Relaxed structures: P63/mcm Hf5Al3N(10-10) on Fm-3m Al(110)

1 cell of Hf5Al3N(10-10) on 4 of Al(110), with [0001] along [1-10]; the film is strained by −0.1% and −0.9% in the plane and +0.4% along its normal. The learned potential PET-MAD placed the film on the substrate, for up to three pairs of terminations. DFT then relaxed up to 6 Å on each side of the interface, with the rest of the substrate held and the rest of the film rigid, and the same atoms of each slab alone.

The interface (48 Al, 20 Hf and 4 N atoms), relaxed in r2SCAN+rVV10:
72
Lattice="5.6254 0 0 0 7.9555 0 0 0 40.32" pbc="T T F"
Al 0 0.001 7.303
Al 2.812 0.001 7.303
Al 0 3.978 7.303
Al 2.812 3.978 7.303
Al 1.406 1.988 8.622
Al 4.218 1.988 8.622
Al 1.406 5.965 8.622
Al 4.218 5.965 8.622
Al 0.001 3.976 10.095
Al 2.814 3.976 10.095
Al 0.001 7.954 10.095
Al 2.814 7.954 10.095
Al 1.407 1.987 11.464
Al 4.22 1.987 11.464
Al 1.407 5.965 11.464
Al 4.22 5.965 11.464
Al 0 0 12.905
Al 2.813 0 12.905
Al 0 3.978 12.905
Al 2.813 3.978 12.905
Al 4.266 1.985 14.245
Al 1.45 1.985 14.263
Al 1.35 5.965 14.368
Al 4.17 5.96 14.371
Al 2.847 0.052 15.776
Al 0.031 0.024 15.859
Al 2.679 5.236 16.642
Al 5.475 5.174 16.634
Al 1.125 2.776 16.741
Al 3.912 2.757 16.697
Al 5.367 1.138 18.349
Al 2.536 7.376 18.34
Al 5.329 6.599 18.943
Al 2.522 1.999 18.958
Al 4.073 4.224 18.979
Al 1.264 4.417 18.98
Al 5.561 2.661 20.487
Al 2.756 5.922 20.512
Hf 1.221 0.253 20.84
Hf 4.035 0.35 20.843
Hf 2.668 3.381 21.615
Hf 5.485 5.194 21.629
Al 2.63 1.043 23.194
Hf 5.462 2.483 23.222
N 1.25 4.286 23.212
N 4.064 4.277 23.211
Hf 2.652 6.08 23.232
Al 5.451 7.518 23.195
Hf 2.647 3.367 24.769
Hf 5.46 5.193 24.773
Hf 1.239 0.304 25.534
Hf 4.051 0.301 25.523
Al 5.456 2.689 26.022
Al 2.646 5.871 26.024
Al 2.649 1.895 27.375
Al 5.454 6.663 27.369
Hf 1.239 4.28 27.864
Hf 4.052 4.279 27.871
Hf 5.462 1.21 28.595
Hf 2.646 7.349 28.596
N 1.238 0.299 30.174
N 4.052 0.299 30.172
Hf 2.653 2.099 30.201
Al 5.473 3.524 30.189
Al 2.635 5.029 30.189
Hf 5.457 6.454 30.199
Hf 5.46 1.219 31.715
Hf 2.644 7.336 31.717
Hf 1.24 4.291 32.542
Hf 4.052 4.269 32.517
Al 2.636 1.832 33.109
Al 5.443 6.726 33.111

The strained slab of P63/mcm Hf5Al3N(10-10) alone (12 Al, 20 Hf and 4 N atoms), relaxed in r2SCAN+rVV10:
36
Lattice="5.6254 0 0 0 7.9555 0 0 0 25.92" pbc="T T F"
Al 5.425 2.69 6.566
Al 2.623 5.851 6.567
Hf 1.254 0.326 7.144
Hf 4.065 0.262 7.163
Hf 2.658 3.355 7.92
Hf 5.474 5.183 7.92
Al 2.657 1.049 9.475
Hf 5.475 2.467 9.461
N 1.256 4.268 9.452
N 4.068 4.271 9.453
Hf 2.667 6.071 9.462
Al 5.492 7.491 9.475
Hf 2.667 3.364 11.048
Hf 5.481 5.175 11.047
Hf 1.258 0.294 11.798
Hf 4.071 0.291 11.787
Al 5.475 2.679 12.286
Al 2.666 5.861 12.288
Al 2.669 1.885 13.639
Al 5.473 6.653 13.633
Hf 1.258 4.27 14.128
Hf 4.071 4.269 14.136
Hf 5.481 1.2 14.86
Hf 2.665 7.339 14.861
N 1.258 0.289 16.439
N 4.071 0.289 16.437
Hf 2.672 2.089 16.466
Al 5.492 3.514 16.454
Al 2.654 5.019 16.453
Hf 5.476 6.444 16.463
Hf 5.479 1.208 17.979
Hf 2.663 7.326 17.981
Hf 1.259 4.281 18.806
Hf 4.071 4.259 18.782
Al 2.655 1.822 19.374
Al 5.462 6.716 19.375
